Relaxed structures from a DFT study of these cases:
- tetrakis(tert-butoxo)hafnium adsorbed on a full inhibitor layer of bis(dimethylamino)dimethylsilane (bound by SiMe2(NMe2)2 + H* → SiC4H12N* + C2H7N; 1.7 per nm²) on amorphous HfO2 with 6.7 OH per nm²
- the reaction O-H* + Hf(OtBu)4 → O-Hf(OtBu)3* + tBuOH (Hf(OtBu)4 = tetrakis(tert-butoxo)hafnium) at a full inhibitor layer of bis(dimethylamino)dimethylsilane (bound by SiMe2(NMe2)2 + H* → SiC4H12N* + C2H7N; 1.7 per nm²) on amorphous HfO2 with 6.7 OH per nm²
- the reaction O-[C4H12NSi]* + Hf(OtBu)4 → O-Hf(OtBu)3* + [C4H12NSi]OtBu (Hf(OtBu)4 = tetrakis(tert-butoxo)hafnium) at a full inhibitor layer of bis(dimethylamino)dimethylsilane (bound by SiMe2(NMe2)2 + H* → SiC4H12N* + C2H7N; 1.7 per nm²) on amorphous HfO2 with 6.7 OH per nm²
- tetrakis(tert-butoxo)hafnium adsorbed on a full inhibitor layer of bis(dimethylamino)dimethylsilane (bound by SiMe2(NMe2)2 + H* → SiC4H12N* + C2H7N; 1.7 per nm²), less one molecule per cell, on amorphous HfO2 with 6.7 OH per nm²
- the reaction O-H* + Hf(OtBu)4 → O-Hf(OtBu)3* + tBuOH (Hf(OtBu)4 = tetrakis(tert-butoxo)hafnium) at a full inhibitor layer of bis(dimethylamino)dimethylsilane (bound by SiMe2(NMe2)2 + H* → SiC4H12N* + C2H7N; 1.7 per nm²), less one molecule per cell, on amorphous HfO2 with 6.7 OH per nm²
- the reaction O-[C4H12NSi]* + Hf(OtBu)4 → O-Hf(OtBu)3* + [C4H12NSi]OtBu (Hf(OtBu)4 = tetrakis(tert-butoxo)hafnium) at a full inhibitor layer of bis(dimethylamino)dimethylsilane (bound by SiMe2(NMe2)2 + H* → SiC4H12N* + C2H7N; 1.7 per nm²), less one molecule per cell, on amorphous HfO2 with 6.7 OH per nm²

They can include metastable forms and reference structures, such as a clean host or a free molecule. Learned potentials proposed many of the starting structures, and made any amorphous part.

A slab (C24H72Hf29N2O67Si2), relaxed in r2SCAN+rVV10 with the first 49 atoms held:
196
Lattice="11.0452 0 0 -0.3012 10.8186 0 0 0 35" pbc="T T F"
H 3.936 6.808 6
O 4.147 7.473 6.655
H 0.503 1.544 7.021
H 2.618 3.776 7.005
O 1.034 0.885 7.479
O 1.971 3.436 7.627
H 6.892 8.544 7.691
O 1.544 9.102 7.869
O 9.528 8.735 8.066
Hf 3.057 7.979 8.209
H 4.377 10.627 8.22
O 2.018 6.307 8.3
O 4.565 9.685 8.311
O 6.901 8.257 8.61
Hf -0.088 9.996 8.559
O 10.165 4.413 8.75
Hf 2.333 1.742 8.914
O 4.261 1.958 8.916
Hf 1.026 4.792 8.981
H 6.879 6.044 8.958
O 9.872 0.572 9.287
O 6.962 5.309 9.578
O 7.571 2.533 9.751
Hf 8.725 8.243 9.782
O 1.72 0.124 9.932
Hf 5.617 9.168 10.042
O 1.548 3.061 10.13
Hf 8.717 4.309 10.109
O 3.958 7.954 10.117
Hf 5.618 2.347 10.356
O 9.403 6.454 10.389
O 10.53 9.066 10.431
O 5.564 0.263 10.567
Hf 8.797 1.012 10.78
O 7.66 9.826 10.836
O 0.983 5.385 10.872
O 5.046 4.194 10.951
O 6.887 7.56 10.973
O 9.74 2.813 11.216
Hf 6.206 5.764 11.69
O 1.466 8.172 11.661
Hf 0.733 10.249 11.7
Hf -0.152 6.857 11.828
Hf 0.517 3.438 11.92
O 7.726 4.499 11.956
O 4.279 2.079 12.061
O 6.846 1.814 12.203
Hf 3.387 7.977 12.179
O 5.192 9.052 12.168
O 9.988 0.185 12.24
O 1.012 1.518 12.371
O 4.154 6.119 12.379
O 2.775 10.187 12.536
Hf 5.172 0.302 12.628
O 10.298 5.041 12.601
Hf 4.03 3.926 12.782
O 9.388 8.113 12.766
Hf 7.359 8.688 12.757
O 2.077 4.105 13.257
O 6.73 6.885 13.472
O 6.68 10.468 13.495
Hf 7.455 3.169 13.61
O 5.773 4.316 13.581
O 0.433 9.918 13.733
O 0.385 6.916 13.903
Hf 10.736 1.062 13.983
O -0.078 3.148 14.236
O 8.821 1.727 14.254
O 2.994 8.148 14.251
O 4.397 0.17 14.491
Hf 10.298 5.171 14.576
Hf 10.094 8.6 14.71
Hf 2.242 10.128 14.742
O 3.83 2.93 14.843
O 8.335 4.687 14.793
O 7.922 8.765 14.825
O 1.506 1.213 15.092
O 6.519 1.919 15.051
H 5.646 4.873 15.145
Hf 7.857 0.152 15.161
Hf 1.862 3.226 15.158
Hf 7.416 6.625 15.388
O 9.582 10.531 15.38
Hf 1.903 6.958 15.469
O 9.488 6.839 15.576
O 0.931 5.072 15.724
O 0.973 8.67 15.9
Hf 4.818 1.496 15.978
O 5.875 5.339 15.984
O 3.334 6.213 16.555
O 6.064 10.783 16.632
O 3.306 0.104 16.707
H 8.562 2.543 16.936
H 8.802 4.784 17.032
O 6.907 7.619 17.035
H 5.886 9.885 16.954
O 2.574 3.571 17.148
O 5.095 2.842 17.512
H 1.897 4.139 17.54
H -0.074 10.243 17.512
Hf 4.432 4.873 17.606
H 4.316 8.12 17.639
H 8.249 0.99 17.77
H 0.561 1.125 17.805
H 6.618 7.068 17.778
C 8.481 2.053 17.911
H 6.045 2.763 17.939
C 9.016 4.996 18.082
C 0.756 0.113 18.168
H 9.196 6.068 18.187
H 1.763 7.135 18.187
Si 2.291 10.639 18.192
H 9.938 4.47 18.336
H 9.462 2.091 18.4
O 6.211 5.17 18.62
C 4.043 8.634 18.569
N 2.645 9.022 18.613
N 7.418 2.664 18.711
H 4.676 9.523 18.662
C 1.714 7.97 18.909
H 0.691 8.35 18.916
Si 7.558 4.418 19.081
H 0.34 0.035 19.176
H 3.23 2.018 19.17
C 3.378 0.97 19.43
H 0.619 2.77 19.413
O 3.637 5.265 19.365
H 4.303 7.982 19.407
H 4.453 0.811 19.526
H 6.711 0.825 19.452
H 0.655 5.317 19.52
H 6.688 8.542 19.511
C 7.054 1.793 19.833
H 1.921 7.52 19.887
H 7.611 7.181 20.138
H 2.511 3.951 20.184
H 2.935 0.788 20.413
H 6.246 2.243 20.411
C 7.217 8.165 20.387
H 7.9 1.606 20.508
C 0.319 2.737 20.465
H 10.275 2.672 20.507
H 10.261 5.268 20.544
C 0.302 5.247 20.553
H 8.056 8.834 20.592
H 0.741 1.833 20.906
C 7.846 4.553 20.912
H 5.071 9.777 20.958
O 2.266 3.959 21.128
H 0.676 6.11 21.098
C 0.813 3.971 21.201
H 8.279 5.517 21.175
H 8.528 3.779 21.273
Hf 3.952 5.712 21.311
O 5.259 7.144 21.335
H 6.908 4.457 21.46
C 6.282 8.091 21.594
H 1.222 8.866 21.578
H 2.971 9.083 21.692
C 5.674 9.478 21.817
H 6.469 10.216 21.952
H 4.799 1.657 22.149
O 4.855 4.311 22.313
O 2.536 6.594 22.338
C 2.059 8.951 22.274
H 3.216 2.237 22.67
C 0.466 3.904 22.675
H 7.45 6.654 22.719
H 5.041 9.502 22.704
H 10.43 3.967 22.811
C 7.042 7.656 22.847
H 1.905 9.843 22.888
C 4.247 2.085 22.988
H 6.885 2.705 23.039
H 0.042 7.209 23.003
H 0.819 2.967 23.11
C 2.153 7.699 23.148
H 7.862 8.345 23.061
H 0.932 4.737 23.197
C 4.872 3.412 23.414
H 6.372 7.64 23.709
H 4.268 1.368 23.813
C 6.322 3.192 23.838
C 0.789 7.41 23.773
H 4.179 8.004 23.826
H 6.8 4.148 24.064
H 3.06 4.249 24.241
C 3.187 7.877 24.256
H 0.845 6.547 24.439
H 0.454 8.269 24.359
C 4.081 4.033 24.562
H 6.369 2.559 24.726
H 4.551 4.969 24.874
H 3.201 6.993 24.895
H 2.958 8.748 24.875
H 4.043 3.361 25.422

A slab (C20H62Hf29N2O66Si2), relaxed in r2SCAN+rVV10 with the first 49 atoms held:
181
Lattice="11.0452 0 0 -0.3012 10.8186 0 0 0 35" pbc="T T F"
H 3.936 6.808 6
O 4.147 7.473 6.655
H 0.503 1.544 7.021
H 2.618 3.776 7.005
O 1.034 0.885 7.479
O 1.971 3.436 7.627
H 6.892 8.544 7.691
O 1.544 9.102 7.869
O 9.528 8.735 8.066
Hf 3.057 7.979 8.209
H 4.377 10.627 8.22
O 2.018 6.307 8.3
O 4.565 9.685 8.311
O 6.901 8.257 8.61
Hf -0.088 9.996 8.559
O 10.165 4.413 8.75
Hf 2.333 1.742 8.914
O 4.261 1.958 8.916
Hf 1.026 4.792 8.981
H 6.879 6.044 8.958
O 9.872 0.572 9.287
O 6.962 5.309 9.578
O 7.571 2.533 9.751
Hf 8.725 8.243 9.782
O 1.72 0.124 9.932
Hf 5.617 9.168 10.042
O 1.548 3.061 10.13
Hf 8.717 4.309 10.109
O 3.958 7.954 10.117
Hf 5.618 2.347 10.356
O 9.403 6.454 10.389
O 10.53 9.066 10.431
O 5.564 0.263 10.567
Hf 8.797 1.012 10.78
O 7.66 9.826 10.836
O 0.983 5.385 10.872
O 5.046 4.194 10.951
O 6.887 7.56 10.973
O 9.74 2.813 11.216
Hf 6.206 5.764 11.69
O 1.466 8.172 11.661
Hf 0.733 10.249 11.7
Hf -0.152 6.857 11.828
Hf 0.517 3.438 11.92
O 7.726 4.499 11.956
O 4.279 2.079 12.061
O 6.846 1.814 12.203
Hf 3.387 7.977 12.179
O 5.192 9.052 12.168
O 9.973 0.187 12.245
O 1.007 1.514 12.363
O 4.165 6.119 12.376
O 2.771 10.183 12.527
Hf 5.181 0.305 12.626
O 10.293 5.042 12.592
Hf 4.043 3.928 12.803
O 9.392 8.107 12.763
Hf 7.364 8.688 12.756
O 2.087 4.098 13.259
O 6.741 6.881 13.493
O 6.69 10.469 13.484
Hf 7.448 3.168 13.613
O 5.776 4.324 13.624
O 0.421 9.922 13.718
O 0.392 6.897 13.906
Hf 10.733 1.066 13.978
O -0.079 3.149 14.212
O 2.968 8.136 14.243
O 8.82 1.74 14.271
O 4.403 0.136 14.48
Hf 10.281 5.163 14.568
Hf 10.099 8.613 14.707
Hf 2.235 10.103 14.721
O 8.33 4.689 14.788
O 7.93 8.776 14.818
O 3.833 2.926 14.878
O 6.499 1.898 15.039
O 1.501 1.214 15.082
Hf 7.858 0.154 15.155
Hf 1.848 3.225 15.159
H 5.767 4.808 15.305
Hf 7.419 6.651 15.405
O 9.585 10.537 15.382
Hf 1.874 6.927 15.459
O 9.474 6.849 15.569
O 0.888 5.046 15.744
O 0.945 8.677 15.86
Hf 4.807 1.446 15.977
O 6.003 5.266 16.148
O 3.386 6.019 16.298
O 6.095 10.762 16.643
O 3.293 0.018 16.674
H 5.977 9.837 16.926
H 8.682 2.673 16.996
H 8.565 4.901 17.02
O 6.786 7.757 16.964
O 2.578 3.408 17.151
H -0.15 10.402 17.436
O 5.132 2.742 17.528
Hf 4.346 4.728 17.509
H 8.434 1.095 17.795
H 1.955 3.736 17.811
H 1.65 6.923 17.839
H 6.448 7.326 17.758
H 6.094 2.718 17.939
H 0.671 1.167 18.005
C 8.587 2.169 17.961
C 8.728 5.233 18.046
H 8.654 6.321 18.098
H 4.202 7.575 18.059
Si 2.264 10.469 18.128
C 0.762 0.091 18.18
H 9.758 4.968 18.309
N 2.516 8.79 18.414
H 9.539 2.261 18.502
H 0.524 8.152 18.473
H 4.562 9.226 18.549
C 1.533 7.754 18.572
N 7.452 2.7 18.716
C 3.876 8.391 18.711
O 5.978 4.989 18.977
O 3.467 5.268 19.141
Si 7.501 4.43 19.175
H 0.056 10.703 19.176
H 3.264 1.721 19.296
C 3.427 0.65 19.437
H 6.805 0.822 19.41
H 4.507 0.496 19.468
H 1.642 7.232 19.528
H 7.665 8.779 19.597
C 7.092 1.797 19.816
H 3.985 8.094 19.761
H 3.03 0.372 20.416
H 6.245 2.212 20.367
H 7.924 1.644 20.515
H 8.669 7.623 20.484
C 7.995 8.476 20.595
Hf 4.636 5.719 20.717
H 5.548 9.695 20.653
O 6.076 7.075 20.797
C 8.183 4.547 20.897
H 1.87 8.699 20.891
H 9.011 3.836 21
H 8.558 9.299 21.042
H 8.588 5.545 21.064
H 0.714 6.401 21.294
C 6.784 8.104 21.454
C 5.886 9.328 21.623
H 7.452 4.341 21.673
H 4.641 1.497 21.82
O 5.022 4.141 21.794
O 3.315 6.643 21.801
C 2.067 8.705 21.962
H 3.121 2.355 22.096
H 2.953 9.317 22.138
H 6.418 10.137 22.132
H 5.009 9.063 22.215
C 0.995 6.468 22.347
C 4.076 2.079 22.548
C 2.275 7.29 22.508
H 1.223 9.181 22.465
H 1.149 5.455 22.723
H 7.855 6.727 22.745
H 6.795 2.402 22.764
C 7.224 7.612 22.833
C 4.845 3.333 22.949
H 0.166 6.92 22.898
H 3.883 1.446 23.417
H 6.344 7.347 23.425
H 7.781 8.384 23.369
C 6.214 2.95 23.507
H 3.084 4.386 23.599
H 6.773 3.843 23.797
C 4.064 4.115 23.994
C 2.656 7.393 23.985
H 3.624 7.889 24.084
H 4.594 5.034 24.25
H 6.101 2.316 24.388
H 2.722 6.409 24.446
H 1.912 7.978 24.53
H 3.926 3.525 24.903

A slab (C8H36Hf28N2O63Si2), relaxed in r2SCAN+rVV10 with the first 49 atoms held:
139
Lattice="11.0452 0 0 -0.3012 10.8186 0 0 0 30" pbc="T T F"
H 3.936 6.808 6
O 4.147 7.473 6.655
H 0.503 1.544 7.021
H 2.618 3.776 7.005
O 1.034 0.885 7.479
O 1.971 3.436 7.627
H 6.892 8.544 7.691
O 1.544 9.102 7.87
O 9.528 8.735 8.066
Hf 3.057 7.979 8.209
H 4.377 10.627 8.22
O 2.018 6.307 8.3
O 4.565 9.685 8.312
O 6.901 8.257 8.61
Hf -0.088 9.996 8.559
O 10.165 4.413 8.75
Hf 2.333 1.742 8.914
O 4.261 1.958 8.916
Hf 1.026 4.792 8.981
H 6.879 6.044 8.958
O 9.872 0.572 9.287
O 6.962 5.309 9.578
O 7.571 2.533 9.751
Hf 8.725 8.243 9.782
O 1.72 0.124 9.932
Hf 5.617 9.168 10.042
O 1.548 3.061 10.13
Hf 8.717 4.309 10.109
O 3.958 7.954 10.117
Hf 5.618 2.347 10.356
O 9.403 6.454 10.389
O 10.53 9.066 10.431
O 5.564 0.263 10.567
Hf 8.797 1.012 10.78
O 7.66 9.826 10.836
O 0.983 5.385 10.872
O 5.046 4.194 10.951
O 6.887 7.56 10.973
O 9.74 2.813 11.216
Hf 6.206 5.764 11.69
O 1.466 8.172 11.661
Hf 0.733 10.249 11.7
Hf -0.152 6.857 11.828
Hf 0.517 3.438 11.92
O 7.726 4.499 11.956
O 4.279 2.079 12.061
O 6.846 1.814 12.203
Hf 3.387 7.977 12.179
O 5.192 9.052 12.168
O 9.966 0.173 12.264
O 4.177 6.118 12.343
O 0.994 1.487 12.351
O 2.79 10.184 12.547
Hf 5.151 0.299 12.632
O 10.292 5.038 12.599
Hf 7.384 8.703 12.739
Hf 4.037 3.971 12.813
O 9.41 8.101 12.79
O 2.074 3.96 13.152
O 6.749 6.897 13.465
O 6.695 10.465 13.484
Hf 7.491 3.144 13.595
O 5.805 4.29 13.606
O 0.457 9.912 13.732
O 0.386 6.875 13.915
Hf 10.793 1.066 13.996
O -0.057 3.156 14.225
O 3.019 8.121 14.238
O 8.866 1.739 14.268
O 4.446 0.099 14.529
Hf 10.239 5.158 14.584
Hf 10.16 8.603 14.744
O 8.293 4.711 14.816
O 7.946 8.773 14.834
Hf 2.256 10.084 14.765
H 5.789 4.92 14.909
O 3.873 2.801 14.982
Hf 7.907 0.148 15.135
O 1.568 1.222 15.095
O 6.558 1.885 15.06
Hf 1.882 3.322 15.123
O 3.234 5.226 15.053
Hf 7.442 6.721 15.37
Hf 1.941 6.804 15.361
O 9.626 10.526 15.395
O 9.479 6.85 15.626
O 0.763 5.047 15.826
O 5.871 5.38 15.827
O 1.003 8.626 15.857
Hf 4.891 1.404 16.01
O 6.234 10.774 16.708
O 3.114 10.721 16.772
Hf 4.198 4.833 16.854
O 6.717 7.664 16.988
H 6.129 9.846 16.986
O 2.429 3.612 17.207
O 2.969 6.599 17.175
O 5.024 2.938 17.426
H 1.708 4.181 17.513
H 7.638 4.556 17.512
H 8.139 2.88 17.649
H 6.139 7.167 17.582
H 3.011 7.397 17.772
H 0.115 9.96 17.752
H 0.728 0.868 17.889
H 5.715 3.052 18.163
C 7.951 3.793 18.226
Si 2.491 10.472 18.276
C 0.652 10.711 18.329
O 5.116 5.526 18.525
H 8.892 4.106 18.697
H 4.984 9.22 18.709
N 2.911 8.838 18.833
H 3.25 1.892 19.199
N 6.89 3.563 19.208
H 0.962 8.19 19.296
C 3.586 0.881 19.442
H 4.678 0.875 19.397
H 7.808 6.696 19.373
H 4.557 7.672 19.433
C 4.271 8.725 19.37
H 0.283 10.708 19.357
H 7.47 1.583 19.597
C 1.954 8.206 19.745
Si 6.032 5.011 19.762
H 2.259 7.171 19.933
C 7.261 2.508 20.145
C 7.257 6.329 20.243
H 4.363 9.173 20.37
H 3.296 0.661 20.475
H 8.161 2.762 20.723
H 6.755 7.189 20.694
H 1.894 8.716 20.719
H 6.446 2.313 20.84
H 4.309 3.674 20.934
H 7.98 5.95 20.97
C 4.962 4.509 21.2
H 4.325 5.352 21.48
H 5.539 4.225 22.082

A slab (C8H36Hf28N2O63Si2), relaxed in r2SCAN+rVV10 with the first 49 atoms held:
139
Lattice="11.0452 0 0 -0.3012 10.8186 0 0 0 30" pbc="T T F"
H 3.936 6.808 6
O 4.147 7.473 6.655
H 0.503 1.544 7.021
H 2.618 3.776 7.005
O 1.034 0.885 7.479
O 1.971 3.436 7.627
H 6.892 8.544 7.691
O 1.544 9.102 7.87
O 9.528 8.735 8.066
Hf 3.057 7.979 8.209
H 4.377 10.627 8.22
O 2.018 6.307 8.3
O 4.565 9.685 8.312
O 6.901 8.257 8.61
Hf -0.088 9.996 8.559
O 10.165 4.413 8.75
Hf 2.333 1.742 8.914
O 4.261 1.958 8.916
Hf 1.026 4.792 8.981
H 6.879 6.044 8.958
O 9.872 0.572 9.287
O 6.962 5.309 9.578
O 7.571 2.533 9.751
Hf 8.725 8.243 9.782
O 1.72 0.124 9.932
Hf 5.617 9.168 10.042
O 1.548 3.061 10.13
Hf 8.717 4.309 10.109
O 3.958 7.954 10.117
Hf 5.618 2.347 10.356
O 9.403 6.454 10.389
O 10.53 9.066 10.431
O 5.564 0.263 10.567
Hf 8.797 1.012 10.78
O 7.66 9.826 10.836
O 0.983 5.385 10.872
O 5.046 4.194 10.951
O 6.887 7.56 10.973
O 9.74 2.813 11.216
Hf 6.206 5.764 11.69
O 1.466 8.172 11.661
Hf 0.733 10.249 11.7
Hf -0.152 6.857 11.828
Hf 0.517 3.438 11.92
O 7.726 4.499 11.956
O 4.279 2.079 12.061
O 6.846 1.814 12.203
Hf 3.387 7.977 12.179
O 5.192 9.052 12.168
O 9.958 0.166 12.266
O 0.984 1.481 12.344
O 4.175 6.113 12.33
O 2.795 10.179 12.544
Hf 5.148 0.298 12.632
O 10.299 5.034 12.599
Hf 7.384 8.705 12.739
Hf 4.029 3.996 12.781
O 9.408 8.098 12.78
O 2.084 3.892 13.16
O 6.746 6.889 13.465
O 6.684 10.462 13.49
Hf 7.482 3.131 13.608
O 5.782 4.26 13.608
O 0.456 9.908 13.729
O 0.38 6.873 13.914
Hf 10.795 1.067 13.996
O -0.062 3.154 14.241
O 3.027 8.117 14.236
O 8.864 1.732 14.262
O 4.419 0.146 14.529
Hf 10.229 5.153 14.586
Hf 10.158 8.594 14.737
O 8.282 4.705 14.798
O 7.954 8.772 14.821
Hf 2.247 10.081 14.767
H 5.778 4.9 14.905
O 3.218 5.202 15.018
Hf 7.915 0.136 15.137
O 1.58 1.221 15.083
O 6.564 1.871 15.095
O 3.899 2.843 15.219
Hf 1.881 3.331 15.159
Hf 7.417 6.707 15.365
Hf 1.949 6.792 15.361
O 9.634 10.521 15.394
O 9.458 6.847 15.623
O 0.757 5.054 15.822
O 5.867 5.349 15.824
O 1.004 8.615 15.85
Hf 4.918 1.334 16.066
O 6.236 10.686 16.689
Hf 4.199 4.75 16.838
O 3.106 10.669 16.778
O 6.579 7.752 16.879
H 6.159 9.733 16.909
O 2.987 6.543 17.153
O 2.38 3.626 17.253
O 5.026 2.843 17.544
H 5.979 7.265 17.46
H 1.682 4.201 17.592
H 7.749 4.256 17.594
H 0.645 0.7 17.764
H 3.034 7.321 17.773
H 0.084 9.781 17.808
H 8.298 5.903 17.951
Si 2.449 10.4 18.268
C 0.605 10.601 18.299
C 7.946 4.969 18.4
H 5.289 2.82 18.468
O 5.109 5.449 18.494
H 4.961 9.211 18.649
N 2.903 8.78 18.825
H 8.775 4.585 19.003
H 3.152 1.829 19.216
H 7.968 7.586 19.321
H 0.976 8.109 19.349
C 4.276 8.712 19.337
H 0.244 10.694 19.327
Si 6.415 5.197 19.45
H 4.593 7.67 19.431
C 3.486 0.819 19.464
H 4.579 0.808 19.482
C 1.98 8.148 19.77
H 6.524 2.746 19.94
H 2.308 7.122 19.968
C 7.487 7.651 20.297
H 6.867 8.559 20.296
H 4.374 9.193 20.322
H 3.148 0.593 20.481
C 6.135 3.63 20.459
N 6.701 6.467 20.573
H 5.083 3.447 20.694
H 1.938 8.674 20.736
H 8.265 7.791 21.059
H 6.682 3.677 21.403
C 5.992 6.56 21.831
H 5.312 7.422 21.855
H 5.397 5.665 22.01
H 6.691 6.672 22.671

A slab (C24H72Hf29N2O67Si2), relaxed in r2SCAN+rVV10 with the first 49 atoms held:
196
Lattice="11.0452 0 0 -0.3012 10.8186 0 0 0 35" pbc="T T F"
H 3.936 6.808 6
O 4.147 7.473 6.655
H 0.503 1.544 7.021
H 2.618 3.776 7.005
O 1.034 0.885 7.479
O 1.971 3.436 7.627
H 6.892 8.544 7.691
O 1.544 9.102 7.869
O 9.528 8.735 8.066
Hf 3.057 7.979 8.209
H 4.377 10.627 8.22
O 2.018 6.307 8.3
O 4.565 9.685 8.311
O 6.901 8.257 8.61
Hf -0.088 9.996 8.559
O 10.165 4.413 8.75
Hf 2.333 1.742 8.914
O 4.261 1.958 8.916
Hf 1.026 4.792 8.981
H 6.879 6.044 8.958
O 9.872 0.572 9.287
O 6.962 5.309 9.578
O 7.571 2.533 9.751
Hf 8.725 8.243 9.782
O 1.72 0.124 9.932
Hf 5.617 9.168 10.042
O 1.548 3.061 10.13
Hf 8.717 4.309 10.109
O 3.958 7.954 10.117
Hf 5.618 2.347 10.356
O 9.403 6.454 10.389
O 10.53 9.066 10.431
O 5.564 0.263 10.567
Hf 8.797 1.012 10.78
O 7.66 9.826 10.836
O 0.983 5.385 10.872
O 5.046 4.194 10.951
O 6.887 7.56 10.973
O 9.74 2.813 11.216
Hf 6.206 5.764 11.69
O 1.466 8.172 11.661
Hf 0.733 10.249 11.7
Hf -0.152 6.857 11.828
Hf 0.517 3.438 11.92
O 7.726 4.499 11.956
O 4.279 2.079 12.061
O 6.846 1.814 12.203
Hf 3.387 7.977 12.179
O 5.192 9.052 12.168
O 9.965 0.185 12.267
O 4.177 6.121 12.348
O 1.001 1.496 12.362
Hf 5.159 0.3 12.632
O 10.283 5.036 12.588
O 2.781 10.188 12.555
Hf 7.381 8.7 12.743
Hf 4.038 3.956 12.828
O 9.409 8.098 12.797
O 2.064 4.031 13.171
O 6.73 6.901 13.463
O 6.706 10.471 13.476
Hf 7.469 3.156 13.586
O 5.795 4.307 13.634
O 0.442 9.916 13.728
O 0.398 6.857 13.915
Hf 10.79 1.079 14.006
O -0.051 3.166 14.226
O 3.023 8.102 14.241
O 8.853 1.756 14.302
O 4.481 0.001 14.54
Hf 10.25 5.154 14.571
Hf 10.158 8.602 14.744
Hf 2.242 10.053 14.748
O 3.829 2.716 14.803
O 8.289 4.736 14.784
O 7.933 8.766 14.842
O 6.504 1.889 15.012
Hf 7.898 0.154 15.136
O 1.537 1.234 15.112
Hf 1.903 3.342 15.13
H 5.708 4.907 15.063
O 3.272 5.21 15.185
Hf 7.452 6.685 15.352
Hf 1.961 6.764 15.371
O 9.613 10.526 15.396
O 9.486 6.844 15.614
O 0.758 5.035 15.846
O 1.008 8.614 15.832
Hf 4.823 1.416 15.922
O 5.86 5.371 15.953
O 3.02 10.755 16.728
O 6.561 0.094 16.752
H 7.574 4.016 17.038
O 6.844 7.57 17.038
Hf 4.21 4.988 17.123
O 2.512 3.615 17.233
H 6.156 10.05 17.179
H 9.294 3.793 17.268
O 2.879 6.655 17.26
H 8.213 2.408 17.378
O 5.017 2.974 17.38
H 4.737 8.789 17.487
H 0.303 0.105 17.604
C 8.315 3.47 17.626
H 1.754 4.114 17.571
H 5.915 3.041 17.719
H 6.359 7.037 17.684
H 2.847 7.493 17.842
H 9.597 6.129 17.873
H 0.216 9.226 17.987
Si 2.355 10.417 18.19
C 0.512 10.233 18.279
H 10.538 2.389 18.491
C 4.503 8.844 18.55
H 8.101 7.827 18.734
N 3.043 8.871 18.701
O 5.097 5.514 18.826
C 10.043 6.013 18.861
H 10.852 6.745 18.932
H 2.863 1.895 19.023
H 10.49 5.024 18.958
H 4.905 7.955 19.028
H 5.006 9.714 18.991
H 0.174 10.426 19.299
C 3.201 0.922 19.386
H 4.286 0.984 19.502
H 9.89 1.057 19.46
H 6.604 1.821 19.51
C 10.333 2.062 19.511
Si 8.11 3.706 19.451
H 2.4 3.827 19.748
C 8.475 7.698 19.749
H 5.594 3.203 19.823
O 7.888 5.325 19.87
H 1.877 5.514 19.9
H 9.283 8.417 19.912
H 0.253 1.971 20.023
C 6.585 2.785 20.036
C 9.032 6.304 19.958
H 1.504 8.266 19.994
C 2.585 8.433 20.021
N 9.482 3.002 20.214
H 3.075 7.495 20.293
H 2.766 0.756 20.376
C 1.889 4.541 20.396
H 0.858 4.209 20.535
H 7.676 7.914 20.453
Hf 5.654 5.626 20.825
H 2.795 9.159 20.816
H 6.592 9.943 20.955
H 6.646 2.572 21.1
H 4.838 10.096 21.154
C 9.63 6.159 21.345
O 5.668 7.499 21.314
O 3.936 5.08 21.478
H 10.091 5.181 21.468
H 10.401 6.919 21.49
C 9.4 2.699 21.629
C 2.624 4.63 21.727
C 5.771 9.88 21.674
H 9.077 1.662 21.813
H 3.282 2.576 21.75
H 10.376 2.831 22.114
H 8.689 3.371 22.106
H 8.86 6.281 22.105
H 1.866 6.603 22.194
C 5.731 8.502 22.33
C 2.691 3.247 22.375
O 6.641 4.813 22.373
H 5.92 10.651 22.435
H 1.689 2.825 22.485
H 3.59 8.531 22.634
H 7.89 8.497 22.558
C 1.934 5.62 22.663
H 0.925 5.282 22.905
H 5.379 2.59 23.092
H 7.118 2.254 23.18
C 6.999 8.299 23.156
C 4.497 8.387 23.22
H 3.149 3.302 23.364
H 7.049 7.272 23.515
H 2.496 5.721 23.592
C 6.294 2.791 23.652
C 6.567 4.298 23.695
H 4.447 7.402 23.681
H 8.726 4.056 23.95
H 4.517 4.94 23.911
H 7.008 8.975 24.014
H 4.523 9.143 24.007
C 7.888 4.563 24.425
H 8.104 5.633 24.442
C 5.444 4.981 24.478
H 6.174 2.394 24.662
H 5.691 6.026 24.666
H 5.293 4.494 25.444
H 7.823 4.215 25.458
